Relaxed structures from a DFT study of As on Si's site in Si3N4 (P63/m)

They can include metastable forms and reference structures, such as a clean host or a free molecule. Learned potentials proposed many of the starting structures, and made any amorphous part.

A periodic cell (AsN96Si71, net moment 1 μB), relaxed in HSE06:
168
Lattice="0 -13.173 0 11.4082 -6.5865 0 -3.8027 6.5865 11.6245" pbc="T T T"
N 8.622 -15.346 0.713
Si 5.396 -14.689 0.728
Si 10.025 -14.328 0.719
N 5.204 -12.961 0.739
N 8.981 -11.198 0.721
Si -0.216 -10.498 0.725
Si 7.392 -10.499 0.728
N -0.001 -8.781 0.719
N 4.817 -8.77 0.737
N 7.605 -8.784 0.724
Si 1.588 -8.107 0.727
Si 9.196 -8.105 0.725
Si 6.223 -7.746 0.722
N 1.408 -6.382 0.725
N 9.01 -6.379 0.719
N 5.179 -4.622 0.708
Si 3.597 -3.914 0.723
N 1.022 -2.174 0.726
N 3.807 -2.198 0.728
Si 2.427 -1.156 0.734
N 1.368 -11.221 0.769
N 10.314 -17.516 2.151
Si 7.825 -15.851 2.169
N 6.244 -15.142 2.172
N 2.42 -13.405 2.202
N 9.991 -13.37 2.168
Si 5.179 -12.018 2.2
Si 9.824 -11.645 2.17
N 6.583 -10.993 2.184
Si 4.005 -9.259 2.194
N 2.417 -8.563 2.184
N 10.04 -8.548 2.177
N 6.21 -6.795 2.17
Si 1.384 -5.43 2.175
Si 8.969 -5.425 2.168
Si 6.011 -5.075 2.163
N 0.007 -4.388 2.168
N 2.793 -4.42 2.176
N 7.591 -4.39 2.171
Si 0.214 -2.674 2.176
Si 2.179 -11.685 2.26
N 3.781 -10.981 2.284
N 8.628 -15.343 3.625
Si 5.424 -14.701 3.631
Si 10.015 -14.3 3.628
N 5.237 -12.979 3.636
N 1.203 -11.306 3.629
N 9.005 -11.188 3.623
Si 7.416 -10.5 3.632
Si -0.284 -10.428 3.598
N 7.615 -8.78 3.628
N -0.004 -8.741 3.623
N 4.817 -8.731 3.628
Si 1.595 -8.092 3.637
Si 9.206 -8.103 3.633
Si 6.236 -7.741 3.626
N 1.409 -6.37 3.63
N 9.034 -6.37 3.631
N 5.182 -4.651 3.626
Si 3.609 -3.946 3.629
N 1.034 -2.191 3.627
N 3.851 -2.24 3.623
Si 2.482 -1.224 3.627
Si 5.23 -12.027 5.086
N 6.666 -11.042 5.087
N 3.896 -10.944 5.085
Si 4.013 -9.231 5.085
N 2.431 -8.525 5.086
N -1.425 -6.775 5.087
N 6.224 -6.798 5.082
Si 1.385 -5.43 5.087
Si 8.973 -5.421 5.084
Si 6.019 -5.081 5.08
Si -1.587 -5.049 5.09
N 0.009 -4.39 5.089
N 2.795 -4.422 5.084
N 7.597 -4.388 5.082
Si 0.223 -2.679 5.088
Si 7.832 -2.676 5.084
N -1.371 -1.984 5.085
N 6.251 -1.975 5.085
N 2.482 -0.308 5.088
As 0.914 0.691 5.087
N -1.092 2.283 5.085
N 8.628 -15.341 6.543
N 5.236 -12.979 6.535
N 1.204 -11.305 6.544
Si 7.417 -10.501 6.541
N 7.615 -8.781 6.54
N -0.004 -8.741 6.549
N 4.817 -8.731 6.541
Si 1.595 -8.091 6.535
Si 9.207 -8.104 6.537
Si -1.393 -7.712 6.545
Si 6.236 -7.741 6.538
N 1.409 -6.369 6.544
N 9.035 -6.371 6.536
N 5.181 -4.652 6.533
Si 3.608 -3.946 6.54
N 1.033 -2.192 6.549
N 3.851 -2.24 6.549
Si 5.423 -1.528 6.539
Si 2.482 -1.224 6.548
N 9.006 -11.187 6.557
Si -0.284 -10.427 6.573
N 3.78 -10.981 7.887
Si 2.178 1.487 7.913
Si 5.179 -12.018 7.972
N 6.585 -10.995 7.988
Si 4.004 -9.259 7.975
N 2.417 -8.561 7.989
N -1.416 -6.781 8.006
N 6.211 -6.795 7.993
Si 1.382 -5.429 8
Si -1.584 -5.057 8.014
Si 6.011 -5.075 7.992
N 0.007 -4.388 8.015
N 2.791 -4.419 7.994
N 7.591 -4.39 7.988
Si 0.214 -2.675 8
Si 7.825 -2.677 7.998
N -1.368 -1.964 7.993
N 6.243 -1.969 7.998
N 2.417 -0.233 7.974
Si -2.439 1.161 7.998
N -1.094 2.244 8.019
Si 7.395 -10.501 9.444
N 4.817 -8.771 9.431
N 7.606 -8.785 9.443
Si 1.587 -8.105 9.446
Si 6.224 -7.748 9.44
N 5.175 -4.622 9.443
Si 3.593 -3.914 9.447
N 3.806 -2.199 9.446
Si -2.211 -1.521 9.445
Si 5.396 -1.516 9.442
Si 2.425 -1.158 9.442
N -2.393 0.205 9.445
N 5.202 0.212 9.432
N 1.369 1.952 9.405
Si -0.215 2.677 9.445
N 0 -8.78 9.453
Si -1.381 -7.737 9.455
N 1.406 -6.379 9.452
N -2.424 -4.611 9.466
N 1.021 -2.178 9.453
N -2.785 4.419 9.452
Si 5.181 -12.016 10.888
N 3.797 -10.977 10.866
N 6.588 -11.001 10.894
Si 4.009 -9.26 10.888
N 2.426 -8.552 10.896
N -1.407 -6.79 10.91
N 6.193 -6.794 10.891
Si 1.377 -5.431 10.908
Si -1.599 -5.066 10.931
Si 6.014 -5.067 10.894
N -0.005 -4.39 10.933
N 2.781 -4.412 10.899
N 7.605 -4.389 10.895
Si 0.209 -2.675 10.906
Si 7.816 -2.671 10.899
N -1.375 -1.97 10.9
N 6.231 -1.963 10.897
N 2.39 -0.21 10.893
Si -2.421 1.156 10.897
Si 2.204 1.516 10.868
N -1.016 2.173 10.9

A periodic cell (AsN96Si71, charge -1), relaxed in HSE06:
168
Lattice="0 -13.173 0 11.4082 -6.5865 0 -3.8027 6.5865 11.6245" pbc="T T T"
N 3.822 -2.235 0.645
N 8.621 -15.36 0.717
Si 5.382 -14.693 0.716
Si 10.027 -14.35 0.718
As 2.346 -14.231 0.735
N 5.181 -12.968 0.73
N 8.972 -11.206 0.712
Si -0.178 -10.533 0.742
Si 7.38 -10.504 0.733
N 0.006 -8.803 0.727
N 7.615 -8.786 0.727
N 4.824 -8.687 0.711
Si 1.585 -8.102 0.726
Si 9.212 -8.119 0.717
Si 6.254 -7.724 0.733
N 1.393 -6.38 0.72
N 9.029 -6.388 0.724
N 5.174 -4.638 0.726
Si 3.585 -3.928 0.708
N 0.982 -2.353 0.654
N 1.403 -11.263 0.769
N 10.39 -17.579 2.191
Si 7.806 -15.851 2.165
N 6.22 -15.155 2.166
N 9.979 -13.376 2.152
Si 5.11 -12.017 2.204
Si 9.808 -11.652 2.166
N 6.57 -10.999 2.174
N 3.853 -10.836 2.152
Si 4.04 -9.163 2.175
N 10.05 -8.557 2.172
N 2.428 -8.515 2.179
N 6.228 -6.785 2.188
Si 1.38 -5.431 2.178
Si 8.993 -5.433 2.177
Si 6.014 -5.066 2.18
N -0.008 -4.405 2.192
N 2.785 -4.41 2.176
N 7.607 -4.394 2.172
Si 0.226 -2.692 2.167
Si 2.283 -11.537 2.306
N 2.815 -13.009 2.757
N 8.611 -15.344 3.616
Si 5.406 -14.678 3.63
Si 10 -14.304 3.608
N 8.976 -11.195 3.619
Si 7.384 -10.5 3.619
N 7.618 -8.781 3.632
N -0.028 -8.738 3.621
N 4.827 -8.703 3.644
Si 1.58 -8.099 3.635
Si 9.21 -8.109 3.625
Si 6.251 -7.727 3.643
N 1.408 -6.373 3.633
N 9.02 -6.383 3.628
N 5.171 -4.625 3.629
Si 3.591 -3.894 3.631
N 1.047 -2.134 3.613
N 5.355 -12.955 3.659
N 1.36 -11.048 3.7
Si -0.234 -10.45 3.65
N 3.818 -2.188 3.666
Si 2.476 -1.081 3.752
Si 5.21 -12.013 5.088
Si 2.219 -11.675 5.076
N 3.817 -10.983 5.077
N 6.59 -10.964 5.093
Si 4.015 -9.263 5.075
N 2.434 -8.54 5.081
N -1.43 -6.773 5.055
N 6.218 -6.783 5.095
Si 1.378 -5.424 5.082
Si 8.984 -5.433 5.08
Si 6.009 -5.064 5.082
Si -1.592 -5.046 5.072
N 0.003 -4.376 5.076
N 2.781 -4.405 5.083
N 7.601 -4.396 5.069
Si 0.234 -2.657 5.073
Si 7.807 -2.682 5.066
N -1.36 -1.964 5.081
N 6.223 -1.99 5.086
N -1.037 2.189 5.092
N 2.331 -0.218 5.249
N 8.62 -15.36 6.509
N 5.23 -12.969 6.541
N 8.984 -11.187 6.529
Si -0.201 -10.502 6.536
Si 7.399 -10.485 6.539
N -0.005 -8.781 6.512
N 4.823 -8.763 6.532
N 7.612 -8.773 6.543
Si 1.59 -8.108 6.529
Si 9.207 -8.109 6.534
Si -1.39 -7.745 6.486
Si 6.226 -7.742 6.537
N 1.402 -6.38 6.533
N 9.022 -6.386 6.529
N 5.166 -4.625 6.534
Si 3.584 -3.912 6.54
Si 5.386 -1.524 6.531
N 1.386 -11.188 6.552
N 1.015 -2.213 6.565
N 3.795 -2.2 6.57
Si 2.4 -1.175 6.627
N -1.435 -6.801 7.92
Si 5.188 -12.02 7.989
N 3.804 -10.984 7.99
N 6.589 -10.995 7.991
Si 4.011 -9.268 7.98
N 2.43 -8.553 7.983
N 6.189 -6.799 7.991
Si 1.374 -5.442 7.992
Si -1.602 -5.077 7.983
Si 6.004 -5.077 7.983
N -0.009 -4.411 8.003
N 2.773 -4.417 7.99
N 7.596 -4.408 7.96
Si 0.202 -2.698 8.006
Si 7.806 -2.692 7.954
N -1.375 -1.978 7.991
N 6.223 -1.984 7.98
Si -2.422 1.146 7.981
Si 2.208 1.518 7.997
N -1.018 2.163 7.985
N 2.386 -0.207 8.051
Si -1.394 -7.772 9.349
Si 7.395 -10.5 9.446
N -0.002 -8.797 9.399
N 4.82 -8.776 9.433
N 7.599 -8.785 9.445
Si 1.586 -8.112 9.436
Si 6.217 -7.753 9.437
N 1.412 -6.386 9.445
N -2.425 -4.588 9.433
N 5.157 -4.637 9.433
Si 3.579 -3.919 9.445
Si -2.215 -1.533 9.441
Si 5.388 -1.527 9.432
N -2.396 0.189 9.428
N 5.221 0.201 9.441
Si -0.212 2.663 9.438
N -2.789 4.366 9.399
N 1.014 -2.181 9.456
N 3.797 -2.205 9.451
Si 2.419 -1.161 9.478
N 1.379 1.973 9.454
N -1.42 -6.77 10.699
N 7.574 -4.448 10.835
Si 7.788 -2.74 10.837
Si 5.194 -12.024 10.897
N 3.812 -10.98 10.895
N 6.607 -11.015 10.905
Si 4.011 -9.263 10.888
N 2.434 -8.549 10.887
N 6.176 -6.818 10.892
Si 1.369 -5.436 10.904
Si -1.589 -5.066 10.888
Si 5.986 -5.098 10.884
N 0 -4.381 10.902
N 2.774 -4.413 10.899
Si 0.211 -2.668 10.911
N -1.381 -1.973 10.9
N 6.225 -1.986 10.874
N 2.426 -0.197 10.909
Si -2.433 1.136 10.88
Si 2.219 1.522 10.9
N -1.024 2.144 10.881

A periodic cell (AsN96Si71, charge -1), relaxed in HSE06:
168
Lattice="0 -13.173 0 11.4082 -6.5865 0 -3.8027 6.5865 11.6245" pbc="T T T"
N 8.62 -15.342 0.713
Si 5.398 -14.689 0.725
Si 10.025 -14.327 0.718
N 5.21 -12.965 0.731
N 8.979 -11.197 0.719
Si -0.219 -10.499 0.719
Si 7.387 -10.5 0.73
N -0.002 -8.781 0.715
N 4.817 -8.762 0.73
N 7.606 -8.785 0.719
Si 1.59 -8.111 0.729
Si 9.195 -8.106 0.724
Si 6.223 -7.745 0.721
N 1.408 -6.384 0.724
N 9.016 -6.38 0.719
N 5.176 -4.625 0.71
Si 3.596 -3.913 0.724
N 1.022 -2.173 0.724
N 3.806 -2.198 0.725
Si 2.428 -1.153 0.733
N 1.359 -11.224 0.758
N 10.311 -17.513 2.147
Si 7.823 -15.849 2.169
N 6.242 -15.147 2.169
N 2.416 -13.404 2.198
N 9.991 -13.368 2.167
Si 5.167 -12.019 2.201
Si 2.193 -11.675 2.248
Si 9.822 -11.643 2.17
N 3.779 -10.981 2.177
N 6.582 -10.997 2.181
Si 4.011 -9.267 2.196
N 2.416 -8.566 2.181
N 10.039 -8.55 2.176
N 6.22 -6.793 2.166
Si 1.383 -5.432 2.175
Si 8.969 -5.426 2.167
Si 6.013 -5.078 2.164
N 0.006 -4.388 2.163
N 2.792 -4.421 2.176
N 7.592 -4.39 2.176
Si 0.214 -2.673 2.175
N 8.628 -15.34 3.624
Si 5.424 -14.685 3.63
Si 10.019 -14.301 3.627
N 5.23 -12.98 3.631
N 1.206 -11.303 3.614
N 9.004 -11.184 3.62
Si 7.401 -10.507 3.639
Si -0.279 -10.427 3.593
N 7.611 -8.782 3.624
N -0.003 -8.74 3.618
N 4.807 -8.716 3.621
Si 1.607 -8.097 3.643
Si 9.199 -8.107 3.632
Si 6.221 -7.748 3.625
N 1.406 -6.371 3.627
N 9.04 -6.371 3.629
N 5.183 -4.656 3.626
Si 3.612 -3.946 3.629
N 1.035 -2.192 3.624
N 3.853 -2.243 3.619
Si 2.487 -1.222 3.622
Si 5.136 -11.972 5.083
N 6.664 -11.056 5.083
N 3.885 -10.942 5.082
Si 4.008 -9.326 5.082
N 2.436 -8.521 5.084
N -1.424 -6.774 5.085
N 6.233 -6.799 5.081
Si 1.385 -5.432 5.085
Si 8.978 -5.42 5.082
Si 6.022 -5.087 5.079
Si -1.591 -5.047 5.087
N 0.009 -4.389 5.085
N 2.795 -4.423 5.083
N 7.601 -4.388 5.082
Si 0.223 -2.677 5.085
Si 7.828 -2.674 5.083
N -1.372 -1.984 5.084
N 6.249 -1.978 5.083
N 2.485 -0.316 5.085
As 0.936 0.705 5.084
N -1.088 2.285 5.083
N 8.628 -15.34 6.541
N 5.229 -12.98 6.535
Si 7.402 -10.508 6.528
N 7.611 -8.782 6.54
N -0.003 -8.74 6.549
N 4.807 -8.717 6.544
Si 1.607 -8.097 6.525
Si 9.199 -8.108 6.535
Si -1.389 -7.713 6.543
Si 6.221 -7.749 6.536
N 1.406 -6.37 6.542
N 9.04 -6.371 6.535
N 5.182 -4.655 6.532
Si 3.611 -3.945 6.538
N 1.035 -2.192 6.546
N 3.853 -2.243 6.549
Si 5.424 -1.512 6.536
Si 2.487 -1.222 6.547
N 1.206 -11.303 6.554
N 9.005 -11.184 6.554
Si -0.279 -10.427 6.573
Si 2.193 1.497 7.92
Si 5.167 -12.018 7.965
N 3.779 -10.981 7.989
N 6.582 -10.998 7.985
Si 4.009 -9.267 7.969
N 2.416 -8.565 7.987
N -1.417 -6.78 8.003
N 6.221 -6.793 7.994
Si 1.381 -5.432 7.996
Si -1.587 -5.055 8.007
Si 6.012 -5.078 7.991
N 0.006 -4.388 8.007
N 2.791 -4.421 7.992
N 7.593 -4.39 7.988
Si 0.215 -2.674 7.997
Si 7.823 -2.676 7.995
N -1.369 -1.964 7.991
N 6.242 -1.973 7.997
N 2.416 -0.232 7.972
Si -2.438 1.16 7.996
N -1.096 2.247 8.019
Si 7.389 -10.502 9.435
N 4.816 -8.762 9.435
N 7.605 -8.785 9.443
Si 1.59 -8.109 9.439
Si 6.222 -7.747 9.438
N 1.407 -6.382 9.447
N 5.174 -4.622 9.441
Si 3.592 -3.913 9.446
N 1.021 -2.175 9.449
N 3.806 -2.199 9.444
Si -2.212 -1.523 9.444
Si 5.397 -1.515 9.439
Si 2.426 -1.155 9.438
N -2.39 0.205 9.444
N 5.208 0.208 9.435
N 1.36 1.947 9.411
Si -0.217 2.676 9.446
N -0.002 -8.78 9.452
Si -1.381 -7.737 9.452
N -2.428 -4.611 9.46
N -2.786 4.42 9.45
Si 5.179 -12.018 10.885
N 3.797 -10.977 10.892
N 6.583 -10.998 10.888
Si 4.01 -9.261 10.886
N 2.424 -8.558 10.893
N -1.408 -6.789 10.906
N 6.196 -6.792 10.891
Si 1.375 -5.433 10.904
Si -1.6 -5.063 10.924
Si 6.013 -5.067 10.893
N -0.005 -4.391 10.902
N 2.78 -4.412 10.897
N 7.605 -4.39 10.892
Si 0.211 -2.676 10.903
Si 7.816 -2.671 10.897
N -1.376 -1.971 10.898
N 6.231 -1.968 10.896
N 2.395 -0.208 10.89
Si -2.422 1.154 10.897
Si 2.205 1.518 10.869
N -1.021 2.175 10.902

A periodic cell (AsN96Si71, charge -2, net moment 1 μB), relaxed in HSE06:
168
Lattice="0 -13.173 0 11.4082 -6.5865 0 -3.8027 6.5865 11.6245" pbc="T T T"
As 0.837 -0.45 0.477
N 8.636 -15.376 0.726
Si 5.334 -14.715 0.727
Si 10.013 -14.338 0.729
N 5.259 -12.954 0.725
N 8.971 -11.219 0.725
N 1.443 -11.079 0.726
Si -0.188 -10.483 0.728
Si 7.388 -10.508 0.729
N -0.001 -8.768 0.726
N 7.597 -8.792 0.731
N 4.822 -8.717 0.721
Si 1.595 -8.106 0.727
Si 9.19 -8.135 0.716
Si 6.24 -7.728 0.724
N 1.401 -6.389 0.723
N 9.002 -6.398 0.721
N 5.168 -4.725 0.725
Si 3.611 -3.855 0.723
N 0.936 -2.311 0.695
N 3.89 -2.266 0.708
N 10.411 -17.593 2.175
Si 7.809 -15.845 2.18
N 6.264 -15.11 2.187
N 9.971 -13.39 2.18
Si 5.166 -12.025 2.172
Si 9.807 -11.669 2.178
Si 2.26 -11.62 2.219
N 6.586 -10.992 2.184
N 3.841 -10.918 2.181
Si 4.029 -9.225 2.179
N 10.026 -8.576 2.179
N 2.439 -8.527 2.184
N 6.233 -6.802 2.192
Si 1.398 -5.439 2.178
Si 8.994 -5.433 2.171
Si 6.014 -5.078 2.169
N -0.009 -4.433 2.192
N 2.789 -4.434 2.179
N 7.613 -4.396 2.18
Si 0.212 -2.724 2.18
N 2.455 -13.249 2.294
N 8.636 -15.364 3.638
Si 5.392 -14.69 3.615
Si 10.018 -14.325 3.639
N 5.241 -12.958 3.639
N 8.977 -11.208 3.633
Si -0.202 -10.48 3.637
Si 7.392 -10.5 3.631
N -0.008 -8.764 3.63
N 7.614 -8.785 3.648
N 4.826 -8.735 3.643
Si 1.591 -8.106 3.637
Si 9.204 -8.107 3.629
Si 6.241 -7.739 3.64
N 1.403 -6.385 3.639
N 9.026 -6.38 3.629
N 5.179 -4.62 3.626
Si 3.589 -3.892 3.61
N 1.026 -2.184 3.616
Si 2.434 -1.111 3.567
N 1.397 -11.094 3.661
N 3.807 -2.188 3.661
Si 5.184 -12.018 5.081
Si 2.208 -11.659 5.08
N 3.806 -10.975 5.091
N 6.585 -10.987 5.09
Si 4.013 -9.26 5.085
N 2.434 -8.542 5.093
N -1.419 -6.788 5.093
N 6.208 -6.787 5.092
Si 1.383 -5.428 5.082
Si 8.99 -5.426 5.08
Si -1.588 -5.062 5.084
Si 6.011 -5.06 5.076
N 0.001 -4.386 5.086
N 2.787 -4.413 5.078
N 7.606 -4.391 5.084
Si 0.228 -2.666 5.068
Si 7.814 -2.673 5.084
N -1.367 -1.968 5.083
N 6.234 -1.969 5.083
N 2.374 -0.207 5.101
N -1.016 2.18 5.087
N 8.624 -15.35 6.537
N 5.22 -12.967 6.539
N 1.378 -11.192 6.544
N 8.981 -11.197 6.533
Si -0.207 -10.493 6.544
Si 7.397 -10.495 6.538
N -0.003 -8.775 6.534
N 4.822 -8.761 6.54
N 7.609 -8.778 6.543
Si 1.59 -8.103 6.544
Si 9.203 -8.103 6.532
Si 6.225 -7.74 6.54
N 1.402 -6.378 6.539
N 9.02 -6.377 6.532
N 5.173 -4.617 6.532
Si 3.586 -3.907 6.528
N 1.022 -2.181 6.536
N 3.8 -2.193 6.545
Si 5.392 -1.522 6.527
Si 2.419 -1.147 6.529
Si -1.386 -7.734 6.555
Si 5.186 -12.021 7.992
N 3.804 -10.98 7.991
N 6.591 -10.998 7.993
Si 4.008 -9.262 7.992
N 2.426 -8.55 7.996
N -1.436 -6.789 8.007
N 6.19 -6.792 7.99
Si 1.373 -5.432 7.994
Si -1.597 -5.061 7.992
Si 6.01 -5.067 7.984
N -0.003 -4.389 7.984
N 2.778 -4.414 7.983
N 7.602 -4.396 7.976
Si 0.211 -2.675 7.983
Si 7.817 -2.678 7.987
N -1.37 -1.962 7.982
N 6.226 -1.979 7.981
N 2.394 -0.199 7.989
Si -2.416 1.158 7.989
Si 2.205 1.526 7.996
N -1.016 2.179 7.995
Si 7.397 -10.48 9.442
N -0.017 -8.762 9.433
N 4.832 -8.782 9.436
N 7.6 -8.766 9.444
Si 6.213 -7.743 9.442
N 1.395 -6.374 9.446
N 5.161 -4.636 9.432
N -2.402 -4.509 9.42
Si 3.585 -3.915 9.435
N 1.015 -2.158 9.432
N 3.79 -2.202 9.416
Si -2.21 -1.522 9.437
Si 5.38 -1.536 9.431
Si 2.425 -1.152 9.432
N -2.393 0.196 9.43
N 5.226 0.197 9.443
N 1.375 1.98 9.449
N -2.798 4.377 9.445
Si 1.583 -8.105 9.464
Si -1.414 -7.73 9.504
Si -0.22 2.692 9.468
Si 5.192 -12.023 10.898
N 3.81 -10.983 10.892
N 6.602 -10.997 10.9
Si 4.007 -9.26 10.896
N 2.464 -8.518 10.886
N 6.159 -6.812 10.898
N -1.553 -6.691 10.859
Si 1.393 -5.44 10.913
Si 5.99 -5.092 10.89
Si -1.554 -4.979 10.876
N 7.583 -4.459 10.857
N 0.041 -4.359 10.882
N 2.79 -4.404 10.89
Si 7.769 -2.752 10.873
Si 0.226 -2.647 10.894
N 6.157 -2.072 10.871
N -1.367 -1.956 10.892
N 2.427 -0.215 10.881
Si -2.409 1.141 10.892
Si 2.211 1.51 10.905
N -1.019 2.147 10.894

A periodic cell (AsN96Si71, charge -4, net moment 1 μB), relaxed in HSE06:
168
Lattice="0 -13.173 0 11.4082 -6.5865 0 -3.8027 6.5865 11.6245" pbc="T T T"
N 8.629 -15.358 0.723
Si 5.324 -14.701 0.724
Si 10.012 -14.323 0.724
N 5.285 -12.95 0.727
N 8.956 -11.234 0.727
N 1.448 -11.069 0.727
Si -0.177 -10.479 0.728
Si 7.373 -10.499 0.727
N -0.005 -8.757 0.725
N 7.623 -8.785 0.729
N 4.827 -8.674 0.728
Si 1.589 -8.091 0.726
Si 9.258 -8.116 0.727
Si 6.275 -7.724 0.728
N 1.384 -6.372 0.723
N 8.897 -6.383 0.726
N 5.169 -4.745 0.724
Si 3.613 -3.867 0.722
N 0.885 -2.28 0.727
N 3.904 -2.29 0.72
As 0.371 -0.401 0.726
N 10.378 -17.554 2.171
Si 7.806 -15.838 2.178
N 6.263 -15.107 2.187
N 9.971 -13.381 2.177
Si 5.122 -12.035 2.175
Si 2.261 -11.658 2.195
Si 9.802 -11.647 2.185
N 6.564 -10.983 2.187
N 3.832 -10.89 2.179
Si 4.027 -9.209 2.17
N 9.924 -8.726 2.235
N 2.438 -8.503 2.181
N 6.239 -6.799 2.204
Si 1.381 -5.426 2.181
Si 8.986 -5.432 2.172
Si 6.016 -5.081 2.17
N -0.015 -4.422 2.224
N 2.791 -4.445 2.181
N 7.607 -4.385 2.19
Si 0.186 -2.683 2.194
N 2.701 -13.217 2.367
N 8.633 -15.36 3.638
Si 5.396 -14.686 3.617
Si 10.019 -14.323 3.626
N 8.953 -11.229 3.649
N 1.381 -11.127 3.646
Si -0.205 -10.487 3.625
Si 7.373 -10.508 3.632
N -0.007 -8.767 3.623
N 4.809 -8.721 3.645
Si 1.589 -8.102 3.632
Si 9.174 -8.135 3.643
Si 6.227 -7.737 3.647
N 1.397 -6.383 3.642
N 9.022 -6.394 3.628
N 5.177 -4.63 3.628
Si 3.589 -3.896 3.609
N 1.031 -2.171 3.633
Si 2.459 -1.109 3.567
N 5.291 -12.957 3.658
N 7.581 -8.79 3.685
N 3.82 -2.202 3.683
Si 5.191 -12.02 5.088
Si 2.207 -11.679 5.06
N 3.804 -10.983 5.088
N 6.579 -10.979 5.107
Si 4.009 -9.268 5.08
N 2.431 -8.548 5.086
N -1.414 -6.793 5.077
N 6.202 -6.785 5.1
Si 1.377 -5.426 5.083
Si 8.992 -5.437 5.075
Si -1.597 -5.067 5.094
Si 6.011 -5.061 5.078
N -0.005 -4.385 5.097
N 2.786 -4.417 5.079
N 7.608 -4.399 5.08
Si 0.226 -2.662 5.073
Si 7.816 -2.68 5.083
N -1.377 -1.971 5.1
N 6.236 -1.977 5.086
N 2.372 -0.22 5.119
N -1.019 2.173 5.081
N 8.626 -15.364 6.53
N 5.227 -12.969 6.546
N 1.381 -11.201 6.534
N 8.98 -11.204 6.549
Si -0.204 -10.502 6.535
N 0 -8.786 6.509
N 4.823 -8.763 6.534
Si 1.589 -8.109 6.538
Si 9.201 -8.105 6.545
Si -1.386 -7.745 6.532
Si 6.225 -7.741 6.543
N 1.411 -6.382 6.533
N 9.014 -6.379 6.535
N 5.174 -4.614 6.532
Si 3.585 -3.903 6.527
N 1.016 -2.187 6.55
N 3.803 -2.192 6.545
Si 5.396 -1.524 6.53
Si 2.414 -1.155 6.538
Si 7.401 -10.497 6.551
N 7.607 -8.777 6.559
Si 5.19 -12.025 8.001
N 3.808 -10.983 7.988
N 6.583 -10.991 8.001
Si 4.013 -9.265 7.988
N 2.435 -8.56 7.981
N -1.43 -6.811 7.952
N 6.191 -6.787 7.988
Si 1.385 -5.436 7.992
Si -1.597 -5.097 8.021
Si 6.009 -5.058 7.989
N -0.003 -4.402 7.998
N 2.775 -4.399 7.973
N 7.602 -4.383 7.977
Si 0.206 -2.688 7.998
Si 7.831 -2.658 8.005
N -1.372 -1.962 7.994
N 6.228 -1.976 7.98
N 2.399 -0.201 7.989
Si -2.423 1.164 7.989
Si 2.209 1.521 7.988
N -1.011 2.166 7.986
N 0.02 -8.791 9.382
N 4.83 -8.769 9.432
N 7.598 -8.764 9.449
Si 6.217 -7.734 9.446
N 1.489 -6.372 9.421
N 5.149 -4.642 9.429
N -2.425 -4.543 9.435
Si 3.567 -3.922 9.448
N 3.778 -2.206 9.403
N 1.006 -2.139 9.435
Si -2.213 -1.514 9.446
Si 5.37 -1.55 9.434
Si 2.422 -1.152 9.434
N -2.406 0.205 9.429
N 5.223 0.193 9.45
N 1.379 1.959 9.443
N -2.77 4.415 9.445
Si 7.4 -10.486 9.456
Si 1.595 -8.101 9.454
Si -1.341 -7.698 9.505
Si -0.209 2.688 9.457
N -1.096 -6.631 10.703
N 6.122 -2.138 10.844
Si 5.184 -12.019 10.904
N 3.805 -10.972 10.882
N 6.574 -10.965 10.909
Si 4.003 -9.251 10.894
N 2.461 -8.521 10.884
N 6.169 -6.793 10.894
Si 1.318 -5.45 10.903
Si -1.542 -5.074 10.885
Si 5.999 -5.059 10.894
N 2.76 -4.398 10.893
N 7.591 -4.421 10.851
N 0.028 -4.304 10.905
Si 7.793 -2.682 10.883
Si 0.225 -2.624 10.909
N -1.365 -1.916 10.897
N 2.436 -0.213 10.878
Si -2.421 1.162 10.891
Si 2.214 1.505 10.902
N -1.01 2.14 10.886
